Relaxed structures: R-3m Ba3V2O8(0001) on C2/c SrAl4O7(110)

3 cells of Ba3V2O8(0001) on 2 of SrAl4O7(110), with [1-210] along [001]; the film is strained by +4.2% and −4.7% in the plane and +0.7% along its normal. The learned potential PET-MAD placed the film on the substrate, for up to three pairs of terminations. DFT then relaxed up to 6 Å on each side of the interface, with the rest of the substrate held and the rest of the film rigid, and the same atoms of each slab alone.

The interface (48 Al, 27 Ba, 156 O, 12 Sr and 18 V atoms), relaxed in r2SCAN+rVV10:
261
Lattice="5.5341 0 0 1.9317 15.4089 0 0 0 56" pbc="T T F"
O 3.015 6.036 6.873
O 6.748 13.74 6.873
Al 4.457 5.313 7.323
Al 2.655 13.017 7.323
O 2.41 1.975 7.39
O 6.143 9.679 7.39
O 5.724 6.394 7.525
O 3.923 14.099 7.525
Sr 0.454 0.814 7.64
Sr 4.187 8.518 7.64
Al 1.798 6.119 8.138
Al 5.531 13.824 8.138
O 4.504 3.835 8.198
O 2.703 11.539 8.198
Al 2.862 3.027 8.621
Al 6.595 10.732 8.621
O 1.733 4.457 8.884
O 5.466 12.161 8.884
O 2.425 7.379 9.152
O 6.157 15.083 9.152
Al 5.723 3.785 9.552
Al 3.922 11.49 9.552
O 0.525 2.111 9.82
O 4.258 9.815 9.82
O 3.307 2.392 10.204
O 1.506 10.097 10.204
Al 3.669 0.696 10.429
Al 1.868 8.4 10.429
O 5.18 4.804 10.817
O 3.379 12.509 10.817
O 2.085 0.021 10.979
O 5.818 7.725 10.979
Al 0.902 1.314 11.321
Al 4.635 9.019 11.321
O 4.847 0.597 11.789
Al 5.726 6.133 11.78
O 3.046 8.301 11.789
Al 3.925 13.837 11.78
Sr 3.315 3.866 12.258
Sr 1.514 11.571 12.258
O 1.763 5.87 12.494
O 5.496 13.574 12.494
O 1.448 2.233 12.669
O 5.181 9.938 12.669
O 4.53 6.279 13.062
Al 2.956 7.034 13.053
O 2.729 13.984 13.062
Al 6.689 14.738 13.053
Al 0.907 2.703 14.243
O 4.867 3.458 14.233
Al 4.64 10.408 14.243
O 3.066 11.162 14.233
O 2.415 7.504 14.627
O 6.148 15.208 14.627
O 2.1 3.868 14.801
O 5.833 11.572 14.801
Sr 6.082 5.871 15.038
Sr 4.281 13.575 15.038
O 0.814 1.434 15.503
Al 3.674 3.62 15.514
O 4.547 9.138 15.503
Al 1.873 11.325 15.514
Al 4.759 0.718 15.977
Al 2.958 8.423 15.977
O 3.581 2.023 16.32
O 1.78 9.727 16.32
O 4.215 4.965 16.457
O 2.414 12.669 16.457
Al 1.992 1.347 16.85
Al 5.725 9.051 16.85
O 6.082 7.37 17.117
O 4.281 15.075 17.117
O 3.315 7.637 17.488
O 7.048 15.342 17.488
Al 3.673 5.956 17.756
Al 1.872 13.66 17.756
O 1.449 2.338 18.148
O 5.182 10.043 18.148
O 2.083 5.28 18.285
O 5.816 12.985 18.285
Al 0.906 6.585 18.628
Al 4.639 14.289 18.628
Al 1.991 3.683 19.091
O 4.85 5.869 19.102
Al 5.723 11.387 19.091
O 3.049 13.574 19.102
Sr 5.116 1.432 19.567
Sr 3.315 9.136 19.567
O 3.564 3.435 19.804
O 1.763 11.14 19.804
O 1.448 7.504 19.979
O 5.181 15.208 19.979
O 0.797 3.845 20.372
Al 4.758 4.6 20.363
O 4.53 11.549 20.372
Al 2.956 12.304 20.363
O 1.134 1.024 21.543
O 4.867 8.728 21.543
Al 2.708 0.269 21.552
Al 6.441 7.973 21.552
O 4.216 5.07 21.936
O 2.415 12.774 21.936
O 3.901 1.433 22.111
O 2.1 9.138 22.111
Sr 2.349 3.437 22.348
Sr 6.082 11.141 22.348
Al 5.473 1.166 22.84
O 6.367 6.683 22.763
Al 3.68 8.915 22.847
O 4.617 14.36 22.759
Al 4.779 6.005 23.249
Al 3.031 13.64 23.261
O 3.615 7.303 23.634
O 7.405 14.965 23.667
O 4.239 10.23 23.834
O 0.431 2.466 23.875
Al 2.003 6.635 24.121
Al 5.762 14.248 24.136
O 2.292 4.943 24.375
O 6.244 12.626 24.495
O 5.1 5.217 24.749
O 3.536 12.908 24.74
Al 5.394 3.55 25.104
Al 3.766 11.227 25.183
O 1.444 7.703 25.334
O 5.284 15.37 25.345
O 3.762 2.997 25.667
O 2.159 10.589 25.718
Al 2.589 4.366 26.005
Al 6.572 11.947 26.1
Al 3.663 1.343 26.326
Sr 2.907 14.781 26.3
Al 1.99 8.948 26.415
O 1.015 3.552 26.488
Sr 4.896 6.772 26.636
O 4.963 11.166 26.564
O 5.146 1.26 27.234
O 2.971 5.519 27.196
O 3.557 8.744 27.154
O 1.829 12.944 27.244
O 2.357 1.269 27.45
O 6.262 8.822 27.62
Al 0.967 2.244 27.693
Al 4.833 9.788 27.754
Ba 1.757 6.966 29.32
O 0.961 2.522 29.44
O 4.58 10.292 29.431
Ba 3.302 12.698 29.423
Ba 3.827 1.878 29.632
O 5.605 5.061 30.068
O 4.143 7.579 30.147
O 1.894 15.085 30.144
O 4.703 14.91 30.239
O 2.702 4.519 30.322
O 6.28 12.578 30.265
O 2.169 9.398 30.407
V 1.162 3.911 30.584
V 3.81 9.171 30.613
V 6.155 14.18 30.8
O 3.984 2.014 32.147
O 1.129 7.092 32.145
O 3.504 12.412 32.127
O 0.944 3.571 32.228
Ba 4.133 5.694 32.231
Ba 1.386 0.427 32.333
O 4.19 9.383 32.257
Ba 6.458 10.864 32.269
O 6.291 14.269 32.499
V 4.154 2.186 33.828
V 1.131 7.321 33.822
V 3.607 12.466 33.822
O 5.586 1.438 34.417
O 4.119 3.815 34.392
O 2.541 6.574 34.417
O 6.608 8.951 34.392
O 5.029 11.71 34.417
O 3.562 14.087 34.392
O 2.809 1.395 34.462
O 5.298 6.532 34.462
O 2.252 11.668 34.462
Ba 1.323 3.912 35.001
Ba 3.811 9.048 35.001
Ba 6.3 14.185 35.001
Ba 1.487 0.499 36.654
Ba 3.975 5.635 36.654
Ba 6.464 10.771 36.654
O 2.756 2.968 37.234
O 5.532 3.02 37.192
O 5.245 8.104 37.234
O 2.486 8.156 37.192
O 2.199 13.241 37.234
O 4.975 13.293 37.192
O 4.226 0.595 37.264
O 1.18 5.732 37.264
O 3.669 10.868 37.264
V 4.177 2.217 37.83
V 1.132 7.354 37.83
V 3.621 12.49 37.83
O 1.437 0.405 39.261
O 3.925 5.541 39.261
O 6.414 10.677 39.261
Ba 1.31 3.917 39.397
Ba 3.799 9.053 39.397
Ba 6.287 14.189 39.397
O 4.231 2.298 39.536
O 1.186 7.435 39.536
O 3.674 12.571 39.536
V 1.492 0.481 40.966
V 3.98 5.617 40.966
V 6.469 10.754 40.966
O 1.445 2.103 41.534
O 3.934 7.239 41.534
O 6.422 12.375 41.534
O 2.624 4.819 41.604
O 5.401 4.862 41.56
O 2.355 9.998 41.56
O 5.112 9.956 41.604
O 2.067 15.092 41.604
O 4.844 15.135 41.56
Ba 4.183 2.2 42.144
Ba 1.137 7.336 42.144
Ba 3.626 12.472 42.144
Ba 1.301 3.923 43.797
Ba 3.79 9.059 43.797
Ba 6.278 14.196 43.797
O 2.858 1.308 44.335
O 5.346 6.444 44.335
O 2.301 11.581 44.335
O 5.616 1.256 44.377
O 4.04 4.02 44.406
O 2.57 6.392 44.377
O 6.529 9.156 44.406
O 5.059 11.528 44.377
O 3.483 14.292 44.406
V 1.505 0.507 44.957
V 3.994 5.643 44.957
V 6.483 10.779 44.957
O 1.194 3.742 46.37
O 3.683 8.878 46.37
O 6.171 14.014 46.37
Ba 4.208 2.268 46.577
Ba 1.162 7.405 46.577
Ba 3.651 12.541 46.577
O 1.559 0.565 46.667
O 4.048 5.702 46.667
O 6.536 10.838 46.667
V 1.319 3.929 48.072
V 3.808 9.065 48.072
V 6.296 14.201 48.072
O 4.355 0.438 48.566
O 1.31 5.574 48.566
O 3.798 10.711 48.566
O 2.73 3.173 48.656
O 5.218 8.309 48.656
O 2.173 13.446 48.656
O 5.533 3.163 48.785
O 2.488 8.299 48.785
O 4.976 13.435 48.785
Ba 1.567 0.564 49.133
Ba 4.056 5.7 49.133
Ba 6.544 10.836 49.133

The strained slab of R-3m Ba3V2O8(0001) alone (27 Ba, 72 O and 18 V atoms), relaxed in r2SCAN+rVV10:
117
Lattice="5.5341 0 0 1.9317 15.4089 0 0 0 33.6" pbc="T T F"
Ba 4.145 2.096 7.064
Ba 1.099 7.23 7.064
Ba 3.588 12.367 7.064
O 2.469 4.905 7.404
O 4.955 10.042 7.404
O 1.908 15.18 7.404
O 1.458 2.306 7.546
O 3.946 7.442 7.545
O 6.436 12.579 7.546
O 5.312 4.518 7.616
O 2.266 9.652 7.616
O 4.753 14.787 7.617
V 1.294 3.918 8.119
V 3.782 9.054 8.119
V 6.27 14.191 8.119
O 4.14 2.07 9.538
O 1.094 7.206 9.538
O 3.583 12.342 9.538
Ba 1.426 0.498 9.638
Ba 3.915 5.635 9.638
Ba 6.404 10.77 9.638
O 1.48 3.998 9.819
O 3.967 9.133 9.819
O 6.456 14.271 9.819
V 4.168 2.189 11.246
V 1.122 7.326 11.246
V 3.611 12.462 11.246
O 5.589 1.437 11.825
O 4.122 3.814 11.8
O 2.544 6.573 11.825
O 6.611 8.95 11.8
O 5.032 11.71 11.825
O 3.565 14.086 11.8
O 2.812 1.394 11.87
O 5.301 6.53 11.87
O 2.256 11.667 11.87
Ba 1.326 3.911 12.409
Ba 3.814 9.047 12.409
Ba 6.303 14.184 12.409
Ba 1.49 0.498 14.062
Ba 3.978 5.634 14.062
Ba 6.467 10.771 14.062
O 2.759 2.967 14.642
O 5.535 3.019 14.6
O 5.247 8.103 14.642
O 2.489 8.155 14.6
O 2.202 13.239 14.642
O 4.978 13.292 14.6
O 4.229 0.594 14.672
O 1.183 5.731 14.672
O 3.672 10.867 14.672
V 4.18 2.216 15.238
V 1.135 7.353 15.238
V 3.624 12.489 15.238
O 1.44 0.404 16.669
O 3.928 5.54 16.669
O 6.417 10.676 16.669
Ba 1.313 3.916 16.805
Ba 3.802 9.052 16.805
Ba 6.29 14.188 16.805
O 4.234 2.297 16.944
O 1.189 7.434 16.944
O 3.678 12.57 16.944
V 1.495 0.48 18.374
V 3.983 5.616 18.374
V 6.472 10.753 18.374
O 1.448 2.102 18.942
O 3.937 7.238 18.942
O 6.425 12.374 18.942
O 2.627 4.818 19.012
O 5.404 4.861 18.968
O 2.358 9.997 18.968
O 5.115 9.955 19.012
O 2.07 15.091 19.012
O 4.847 15.134 18.968
Ba 4.186 2.199 19.552
Ba 1.14 7.335 19.552
Ba 3.629 12.471 19.552
Ba 1.304 3.922 21.205
Ba 3.793 9.058 21.205
Ba 6.281 14.195 21.205
O 2.861 1.307 21.743
O 5.349 6.443 21.743
O 2.304 11.579 21.743
O 5.619 1.255 21.785
O 4.043 4.019 21.814
O 2.573 6.391 21.785
O 6.532 9.155 21.814
O 5.062 11.527 21.785
O 3.486 14.291 21.814
V 1.508 0.505 22.365
V 3.997 5.642 22.365
V 6.486 10.778 22.365
O 1.197 3.741 23.778
O 3.686 8.877 23.778
O 6.174 14.013 23.778
Ba 4.211 2.268 23.985
Ba 1.165 7.404 23.985
Ba 3.654 12.54 23.985
O 1.562 0.564 24.075
O 4.051 5.701 24.075
O 6.54 10.837 24.075
V 1.322 3.928 25.48
V 3.811 9.064 25.48
V 6.3 14.2 25.48
O 4.358 0.437 25.974
O 1.312 5.573 25.974
O 3.801 10.71 25.974
O 2.733 3.172 26.064
O 5.221 8.308 26.064
O 2.176 13.445 26.064
O 5.536 3.162 26.193
O 2.491 8.298 26.193
O 4.979 13.434 26.193
Ba 1.57 0.562 26.541
Ba 4.059 5.699 26.541
Ba 6.547 10.835 26.541
